Relaxed structures: Pnma CaZrO3(100) on Fd-3m La2Zr2O7(110)

2 cells of CaZrO3(100) on 1 of La2Zr2O7(110), with [010] along [1-10]; the film is strained by −3.2% and −4.7% in the plane and +2.7% along its normal. The learned potential PET-MAD placed the film on the substrate, for up to three pairs of terminations. DFT then relaxed up to 6 Å on each side of the interface, with the rest of the substrate held and the rest of the film rigid, and the same atoms of each slab alone.

The strained slab of Pnma CaZrO3(100) alone (28 Ca, 84 O and 28 Zr atoms), relaxed in r2SCAN+rVV10:
140
Lattice="7.6252 0 0 0 10.7837 0 0 0 33.6" pbc="T T F"
O 2.297 0.065 7.113
O 5.916 0.064 7.112
O 2.297 5.457 7.113
O 5.916 5.456 7.112
O 0.294 3.368 7.311
O 0.294 8.759 7.311
O 4.106 2.991 7.421
O 4.106 8.383 7.421
Ca 0.293 1.035 7.579
Ca 0.293 6.427 7.579
Zr 2.254 3.687 7.878
Zr 5.958 3.687 7.878
Zr 2.254 9.079 7.878
Zr 5.958 9.079 7.878
Ca 4.107 0.896 8.213
Ca 4.107 6.288 8.213
O 1.752 1.986 9.185
O 6.458 1.986 9.184
O 1.752 7.378 9.185
O 6.458 7.378 9.184
O 2.547 4.545 9.706
O 5.663 4.545 9.705
O 2.547 9.937 9.706
O 5.663 9.937 9.705
Ca 0.293 3.421 10.546
Ca 0.293 8.813 10.546
O 4.105 1.479 10.572
O 4.105 6.871 10.572
Zr 2.187 0.878 10.866
Zr 6.023 0.878 10.868
Zr 2.187 6.27 10.866
Zr 6.023 6.27 10.868
O 0.293 0.184 11.153
O 0.293 5.576 11.153
Ca 4.105 3.644 11.267
Ca 4.105 9.036 11.267
O 1.735 2.498 12.081
O 6.476 2.498 12.081
O 1.735 7.89 12.081
O 6.476 7.89 12.081
O 2.648 5.207 12.661
O 5.56 5.207 12.659
O 2.648 10.599 12.661
O 5.56 10.599 12.659
Ca 0.296 0.939 13.461
O 4.105 2.898 13.547
Ca 0.296 6.331 13.461
O 4.105 8.29 13.547
Zr 2.198 3.549 13.841
Zr 6.011 3.548 13.839
Zr 2.198 8.941 13.841
Zr 6.011 8.939 13.839
O 0.29 4.199 14.135
O 0.29 9.591 14.135
Ca 4.102 0.765 14.219
Ca 4.102 6.157 14.219
O 1.749 1.89 15.021
O 6.463 1.888 15.021
O 1.749 7.282 15.021
O 6.463 7.28 15.021
O 2.649 4.585 15.619
O 5.56 4.586 15.619
O 2.649 9.977 15.619
O 5.56 9.977 15.619
Ca 0.289 3.461 16.422
Ca 0.289 8.853 16.422
O 4.104 1.503 16.509
O 4.104 6.895 16.509
Zr 2.199 0.852 16.801
Zr 6.012 0.852 16.799
Zr 2.199 6.244 16.801
Zr 6.012 6.244 16.799
O 0.294 0.202 17.094
O 0.294 5.593 17.094
Ca 4.108 3.637 17.179
Ca 4.108 9.029 17.179
O 1.745 2.512 17.981
O 6.462 2.51 17.982
O 1.745 7.904 17.981
O 6.462 7.902 17.982
O 2.648 5.207 18.58
O 5.56 5.207 18.579
O 2.648 10.599 18.58
O 5.56 10.599 18.579
Ca 0.296 0.939 19.381
Ca 0.296 6.331 19.381
O 4.105 2.898 19.467
O 4.105 8.29 19.467
Zr 2.198 3.549 19.761
Zr 6.011 3.548 19.759
Zr 2.198 8.941 19.761
Zr 6.011 8.939 19.759
Ca 4.102 0.765 20.139
O 0.29 4.199 20.055
Ca 4.102 6.157 20.139
O 0.29 9.591 20.055
O 1.749 1.89 20.941
O 6.463 1.888 20.941
O 1.749 7.282 20.941
O 6.463 7.28 20.941
O 2.661 4.603 21.508
O 5.545 4.602 21.508
O 2.661 9.995 21.508
O 5.545 9.994 21.508
Ca 0.291 3.451 22.337
Ca 0.291 8.843 22.337
O 4.104 1.515 22.435
O 4.104 6.907 22.435
Zr 2.209 0.823 22.734
Zr 6 0.824 22.732
Zr 2.209 6.215 22.734
Zr 6 6.216 22.732
O 0.292 0.221 23.038
Ca 4.104 3.668 23.033
O 0.292 5.613 23.038
Ca 4.104 9.06 23.033
O 1.854 2.555 23.887
O 6.356 2.553 23.889
O 1.854 7.947 23.887
O 6.356 7.944 23.889
O 2.651 5.108 24.409
O 5.559 5.107 24.408
O 2.651 10.5 24.409
O 5.559 10.499 24.408
Ca 0.288 0.799 25.39
Ca 0.288 6.191 25.39
Zr 2.149 3.405 25.716
Zr 6.058 3.405 25.716
Zr 2.149 8.797 25.716
Zr 6.058 8.797 25.716
Ca 4.103 0.661 26.014
Ca 4.103 6.053 26.014
O 0.291 4.097 26.174
O 0.291 9.489 26.174
O 4.103 3.744 26.309
O 4.103 9.136 26.309
O 2.108 1.632 26.48
O 6.098 1.634 26.483
O 2.108 7.024 26.48
O 6.098 7.026 26.483
